Relaxed structures from a DFT study of Te on Se's site at the coherent twin boundary on (111) in ZnSe (F-43m)

They can include metastable forms and reference structures, such as a clean host or a free molecule. Learned potentials proposed many of the starting structures, and made any amorphous part.

A guest at one site (Se119TeZn120), relaxed in r2SCAN:
240
Lattice="12.0207 -6.9402 0 0 13.8803 0 0 0 32.7394" pbc="T T T"
Se 6.016 -3.473 2.441
Se 9.998 -3.436 2.441
Te 0 0 2.44
Se 4.047 -0.001 2.441
Se 8.014 0 2.436
Se 9.997 3.436 2.441
Se 2.023 3.504 2.441
Se 6.005 3.467 2.441
Se 0 6.946 2.441
Se 4.007 6.94 2.436
Se 7.974 6.939 2.441
Se 2.024 10.376 2.441
Zn 8.017 -4.629 3.266
Zn 2.113 -1.22 3.307
Zn 6.033 -1.166 3.265
Zn 10.014 -1.133 3.265
Zn 4.004 2.311 3.265
Zn 7.995 2.298 3.265
Zn 0 2.44 3.307
Zn 9.907 5.72 3.307
Zn 2.007 5.807 3.265
Zn 5.987 5.775 3.265
Zn 4.026 9.238 3.265
Zn 0 9.257 3.266
Se 8.014 -4.627 5.719
Se 6.015 -1.161 5.72
Se 10.019 -1.15 5.72
Se 4.007 2.313 5.718
Se 8.007 2.311 5.72
Se 2.002 5.79 5.72
Se 6.005 5.779 5.72
Se 0 9.254 5.718
Se 4.013 9.251 5.72
Se 2.025 -1.169 5.751
Se 0 2.338 5.75
Se 9.996 5.771 5.751
Zn 10.015 -5.782 6.542
Zn 8.019 -2.313 6.544
Zn 2.006 1.158 6.542
Zn 6.009 1.151 6.543
Zn 10.014 1.161 6.544
Zn 4.001 4.627 6.544
Zn 2.007 8.101 6.544
Zn 6.012 8.091 6.544
Zn 0 11.564 6.542
Zn 4.025 -2.324 6.566
Zn 0 4.647 6.566
Zn 7.996 4.616 6.566
Se 10.018 -5.784 9.003
Se 4.014 -2.317 9.019
Se 8.017 -2.314 9.003
Se 2.003 1.156 9.003
Se 6.009 1.154 9.003
Se 10.016 1.16 9.003
Se 0 4.635 9.018
Se 4.004 4.626 9.003
Se 8.007 4.623 9.019
Se 2.005 8.1 9.003
Se 6.013 8.094 9.003
Se 0 11.568 9.003
Zn 8.016 -4.627 9.822
Zn 2.005 -1.157 9.821
Zn 6.017 -1.157 9.827
Zn 10.015 -1.151 9.827
Zn 0 2.314 9.821
Zn 4.006 2.313 9.822
Zn 8.011 2.308 9.827
Zn 2.006 5.789 9.827
Zn 6.005 5.783 9.827
Zn 10.017 5.783 9.821
Zn 4.01 9.249 9.827
Zn 0 9.255 9.822
Se 8.015 -4.627 12.274
Se 2.004 -1.156 12.274
Se 6.013 -1.156 12.278
Se 10.017 -1.155 12.278
Se 0.001 2.314 12.274
Se 4.007 2.314 12.274
Se 8.014 2.312 12.278
Se 2.005 5.785 12.278
Se 6.009 5.784 12.278
Se 10.018 5.784 12.274
Se 0.001 9.254 12.274
Se 4.008 9.252 12.278
Zn 6.012 -3.47 13.091
Zn 10.018 -3.47 13.09
Zn 0.001 0 13.09
Zn 4.007 0 13.09
Zn 8.014 0 13.096
Zn 2.004 3.47 13.09
Zn 6.01 3.47 13.091
Zn 10.018 3.471 13.09
Zn 0.001 6.941 13.091
Zn 4.007 6.94 13.096
Zn 8.015 6.94 13.09
Zn 2.004 10.411 13.09
Se 6.012 -3.47 15.544
Se 10.018 -3.47 15.543
Se 0.001 0.001 15.543
Se 4.008 0 15.543
Se 8.015 0.001 15.547
Se 2.004 3.47 15.543
Se 6.011 3.47 15.544
Se 10.018 3.471 15.543
Se 0.001 6.941 15.544
Se 4.008 6.941 15.547
Se 8.015 6.941 15.543
Se 2.004 10.411 15.543
Zn 10.018 -5.783 16.359
Zn 4.008 -2.313 16.359
Zn 8.015 -2.314 16.36
Zn 2.004 1.157 16.359
Zn 6.01 1.157 16.36
Zn 10.019 1.158 16.36
Zn 0.001 4.627 16.359
Zn 4.007 4.626 16.36
Zn 8.015 4.627 16.359
Zn 2.004 8.098 16.36
Zn 6.012 8.097 16.36
Zn 0.001 11.568 16.359
Se 10.018 -5.783 18.811
Se 4.008 -2.313 18.811
Se 8.015 -2.313 18.812
Se 2.004 1.157 18.811
Se 6.011 1.157 18.812
Se 10.019 1.158 18.812
Se 0.001 4.628 18.811
Se 4.008 4.627 18.812
Se 8.015 4.627 18.811
Se 2.004 8.098 18.812
Se 6.012 8.098 18.812
Se 0.001 11.568 18.811
Zn 8.015 -4.626 19.628
Zn 2.004 -1.156 19.627
Zn 6.011 -1.156 19.627
Zn 10.018 -1.156 19.627
Zn 0.001 2.314 19.627
Zn 4.007 2.314 19.628
Zn 8.015 2.314 19.627
Zn 2.004 5.784 19.627
Zn 6.011 5.784 19.627
Zn 10.018 5.784 19.627
Zn 0.001 9.255 19.628
Zn 4.008 9.254 19.627
Se 8.014 -4.626 22.08
Se 2.004 -1.156 22.079
Se 6.012 -1.155 22.079
Se 10.017 -1.156 22.079
Se 0.001 2.314 22.079
Se 4.008 2.314 22.08
Se 8.015 2.313 22.079
Se 2.005 5.784 22.079
Se 6.011 5.785 22.079
Se 10.018 5.784 22.079
Se 0.001 9.253 22.08
Se 4.007 9.253 22.079
Zn 6.009 -3.468 22.899
Zn 10.018 -3.469 22.9
Zn 0.001 0.001 22.9
Zn 4.008 0 22.9
Zn 8.015 0.001 22.903
Zn 2.004 3.471 22.9
Zn 6.013 3.472 22.899
Zn 10.018 3.47 22.9
Zn 0.001 6.939 22.899
Zn 4.008 6.941 22.903
Zn 8.014 6.941 22.9
Zn 2.005 10.411 22.9
Se 6.006 -3.467 25.357
Se 10.017 -3.469 25.358
Se 0 0 25.358
Se 4.008 0.001 25.358
Se 8.014 0 25.361
Se 2.005 3.471 25.358
Se 6.016 3.473 25.357
Se 10.018 3.469 25.358
Se 0 6.935 25.357
Se 4.007 6.941 25.361
Se 8.014 6.941 25.358
Se 2.004 10.41 25.358
Zn 8.009 -4.623 26.169
Zn 2.005 -1.157 26.174
Zn 6.01 -1.155 26.18
Zn 10.017 -1.158 26.18
Zn 0.001 2.315 26.174
Zn 4.012 2.317 26.169
Zn 8.016 2.314 26.18
Zn 2.005 5.783 26.18
Zn 6.012 5.785 26.18
Zn 10.017 5.783 26.174
Zn 0.001 9.248 26.169
Zn 4.006 9.254 26.18
Se 8.002 -4.62 28.618
Se 2.004 -1.157 28.625
Se 6.009 -1.155 28.633
Se 10.017 -1.159 28.633
Se 0 2.314 28.625
Se 4.019 2.32 28.618
Se 8.017 2.314 28.632
Se 2.004 5.781 28.633
Se 6.013 5.786 28.633
Se 10.017 5.783 28.625
Se 0 9.24 28.618
Se 4.004 9.254 28.633
Zn 10.004 -5.776 29.423
Zn 4.005 -2.312 29.449
Zn 8.011 -2.312 29.45
Zn 2.017 1.165 29.423
Zn 6.013 1.159 29.449
Zn 10.018 1.154 29.45
Zn 0 4.625 29.45
Zn 4.01 4.628 29.45
Zn 8.016 4.628 29.45
Zn 2.003 8.094 29.45
Zn 6.008 8.099 29.45
Zn 0 11.552 29.423
Se 9.995 -5.771 31.87
Se 4.008 -2.314 31.905
Se 8.012 -2.313 31.904
Se 2.025 1.169 31.87
Se 6.012 1.158 31.903
Se 10.018 1.155 31.903
Se 0 4.627 31.905
Se 4.009 4.627 31.903
Se 8.013 4.626 31.905
Se 2.003 8.095 31.904
Se 6.009 8.098 31.903
Se 0 11.542 31.87
Zn 0 0 32.587
Zn 6.011 -3.47 32.726
Zn 10.018 -3.467 32.723
Zn 4.009 -0.002 32.723
Zn 8.014 0 32.72
Zn 2.002 3.473 32.723
Zn 6.01 3.47 32.726
Zn 10.014 3.47 32.723
Zn 0 6.941 32.726
Zn 4.007 6.94 32.72
Zn 8.012 6.938 32.723
Zn 2.006 10.41 32.723

A guest at one site (Se119TeZn120), relaxed in r2SCAN:
240
Lattice="12.0207 -6.9402 0 0 13.8803 0 0 0 32.7394" pbc="T T T"
Se 6.01 -3.47 2.439
Se 10.017 -3.47 2.439
Se 0 0 2.438
Se 4.007 0 2.439
Se 8.014 0 2.436
Se 2.004 3.47 2.439
Se 6.011 3.47 2.439
Se 10.017 3.47 2.439
Se 0 6.939 2.439
Se 4.007 6.94 2.436
Se 8.014 6.94 2.439
Se 2.003 10.41 2.439
Zn 8.013 -4.626 3.254
Zn 2.003 -1.157 3.254
Zn 6.011 -1.156 3.253
Zn 10.016 -1.156 3.253
Zn 0 2.313 3.254
Zn 4.008 2.314 3.254
Zn 8.014 2.312 3.253
Zn 2.005 5.784 3.253
Zn 6.01 5.784 3.253
Zn 10.017 5.783 3.254
Zn 0 9.253 3.254
Zn 4.007 9.252 3.253
Se 8.012 -4.626 5.707
Se 2.004 -1.157 5.706
Se 6.013 -1.156 5.705
Se 10.015 -1.155 5.705
Se 0 2.314 5.706
Se 4.008 2.314 5.707
Se 8.013 2.31 5.705
Se 2.006 5.785 5.705
Se 6.008 5.784 5.705
Se 10.016 5.783 5.706
Se 0 9.252 5.707
Se 4.007 9.251 5.705
Zn 10.016 -5.783 6.526
Zn 4.011 -2.316 6.52
Zn 8.014 -2.314 6.531
Zn 2.005 1.158 6.526
Zn 6.01 1.156 6.531
Zn 10.017 1.157 6.531
Zn 0 4.631 6.52
Zn 4.007 4.627 6.531
Zn 8.01 4.624 6.52
Zn 2.004 8.097 6.531
Zn 6.011 8.096 6.531
Zn 0 11.565 6.526
Se 10.017 -5.783 8.984
Se 4.019 -2.32 8.976
Se 8.017 -2.314 8.99
Se 2.004 1.157 8.984
Se 6.009 1.155 8.99
Se 10.017 1.159 8.99
Se 0 4.64 8.976
Se 4.004 4.626 8.99
Se 8.002 4.62 8.976
Se 2.004 8.1 8.99
Se 6.012 8.095 8.99
Se 0 11.567 8.984
Zn 8.015 -4.628 9.809
Zn 2.017 -1.164 9.783
Zn 6.013 -1.158 9.809
Zn 10.018 -1.154 9.809
Zn 0 2.329 9.783
Zn 4.005 2.313 9.809
Zn 8.011 2.312 9.809
Zn 2.003 5.786 9.809
Zn 6.008 5.782 9.809
Zn 10.004 5.776 9.783
Zn 0 9.256 9.809
Zn 4.01 9.253 9.809
Se 2.025 -1.169 12.23
Se 0 2.339 12.23
Se 9.996 5.771 12.23
Se 8.013 -4.626 12.264
Se 6.012 -1.158 12.262
Se 10.018 -1.155 12.262
Se 4.008 2.314 12.264
Se 8.012 2.313 12.262
Se 2.003 5.786 12.262
Se 6.01 5.782 12.262
Se 0 9.253 12.264
Se 4.009 9.254 12.262
Zn 0 0 12.946
Zn 6.01 -3.469 13.085
Zn 10.014 -3.469 13.082
Zn 4.009 0.003 13.082
Zn 8.014 0 13.078
Zn 2.007 3.471 13.082
Zn 6.011 3.471 13.085
Zn 10.019 3.467 13.082
Zn 0 6.94 13.085
Zn 4.007 6.94 13.078
Zn 8.012 6.943 13.082
Zn 2.002 10.408 13.082
Se 6.005 -3.467 15.539
Se 9.997 -3.436 15.539
Te 0 0 15.539
Se 4.047 0.001 15.539
Se 8.014 0 15.533
Se 9.999 3.436 15.539
Se 2.024 3.504 15.539
Se 6.016 3.473 15.539
Se 0 6.934 15.539
Se 4.007 6.941 15.533
Se 7.975 6.941 15.539
Se 2.023 10.376 15.539
Zn 9.907 -5.72 16.406
Zn 4.004 -2.311 16.363
Zn 7.995 -2.298 16.363
Zn 10.014 1.133 16.363
Zn 2.114 1.22 16.406
Zn 6.033 1.165 16.363
Zn 0 4.623 16.363
Zn 4.026 4.642 16.363
Zn 8.017 4.629 16.363
Zn 2.007 8.073 16.363
Zn 5.988 8.106 16.363
Zn 0 11.44 16.406
Se 4.007 -2.313 18.816
Se 8.008 -2.311 18.818
Se 6.016 1.161 18.818
Se 10.019 1.15 18.818
Se 0 4.626 18.816
Se 4.014 4.629 18.818
Se 8.015 4.628 18.816
Se 2.003 8.091 18.818
Se 6.006 8.101 18.818
Se 9.996 -5.771 18.85
Se 2.025 1.169 18.851
Se 0 11.543 18.85
Zn 2.006 -1.158 19.636
Zn 6.008 -1.152 19.636
Zn 10.015 -1.161 19.636
Zn 0 2.316 19.636
Zn 8.02 2.314 19.636
Zn 2.007 5.779 19.636
Zn 6.013 5.789 19.636
Zn 10.015 5.782 19.636
Zn 4.002 9.253 19.636
Zn 7.996 -4.616 19.658
Zn 4.026 2.324 19.658
Zn 0 9.233 19.658
Se 8.006 -4.622 22.105
Se 2.004 -1.157 22.091
Se 6.009 -1.155 22.089
Se 10.017 -1.159 22.089
Se 0 2.314 22.091
Se 4.015 2.318 22.105
Se 8.017 2.314 22.089
Se 2.005 5.781 22.089
Se 6.012 5.785 22.089
Se 10.017 5.783 22.091
Se 0 9.245 22.105
Se 4.005 9.254 22.089
Zn 6.003 -3.465 22.919
Zn 10.018 -3.47 22.915
Zn 0 0 22.912
Zn 4.007 0 22.915
Zn 8.014 0 22.912
Zn 2.004 3.47 22.915
Zn 6.018 3.475 22.919
Zn 10.018 3.47 22.915
Zn 0 6.931 22.919
Zn 4.007 6.94 22.912
Zn 8.014 6.94 22.915
Zn 2.003 10.411 22.915
Se 6.008 -3.469 25.376
Se 10.017 -3.471 25.373
Se 0 0 25.371
Se 4.007 0 25.373
Se 8.014 0 25.371
Se 2.004 3.47 25.373
Se 6.013 3.471 25.376
Se 10.018 3.47 25.373
Se 0 6.937 25.376
Se 4.007 6.94 25.371
Se 8.014 6.94 25.373
Se 2.003 10.41 25.373
Zn 8.013 -4.626 26.189
Zn 2.003 -1.157 26.19
Zn 6.01 -1.155 26.191
Zn 10.016 -1.158 26.191
Zn 0 2.313 26.19
Zn 4.008 2.314 26.189
Zn 8.016 2.313 26.191
Zn 2.005 5.782 26.191
Zn 6.011 5.785 26.191
Zn 10.018 5.784 26.19
Zn 0 9.252 26.189
Zn 4.006 9.253 26.191
Se 8.014 -4.627 28.641
Se 2.003 -1.157 28.642
Se 6.01 -1.156 28.643
Se 10.017 -1.157 28.643
Se 0 2.313 28.642
Se 4.007 2.313 28.641
Se 8.014 2.313 28.642
Se 2.004 5.783 28.642
Se 6.01 5.784 28.642
Se 10.017 5.783 28.642
Se 0 9.253 28.641
Se 4.006 9.253 28.643
Zn 10.017 -5.783 29.457
Zn 4.007 -2.313 29.457
Zn 8.014 -2.314 29.458
Zn 2.004 1.157 29.457
Zn 6.01 1.157 29.458
Zn 10.018 1.156 29.458
Zn 0 4.626 29.457
Zn 4.007 4.626 29.458
Zn 8.014 4.627 29.457
Zn 2.003 8.097 29.458
Zn 6.011 8.097 29.458
Zn 0 11.566 29.457
Se 10.017 -5.784 31.91
Se 4.007 -2.313 31.91
Se 8.014 -2.314 31.91
Se 2.004 1.157 31.91
Se 6.01 1.157 31.91
Se 10.018 1.157 31.91
Se 0 4.626 31.91
Se 4.007 4.626 31.91
Se 8.014 4.627 31.91
Se 2.003 8.097 31.91
Se 6.011 8.097 31.91
Se 0 11.567 31.91
Zn 6.01 -3.47 32.726
Zn 10.017 -3.47 32.726
Zn 0 0 32.725
Zn 4.007 0 32.726
Zn 8.014 0 32.724
Zn 2.004 3.47 32.726
Zn 6.011 3.47 32.726
Zn 10.017 3.47 32.726
Zn 0 6.94 32.726
Zn 4.007 6.94 32.724
Zn 8.014 6.94 32.726
Zn 2.003 10.41 32.726
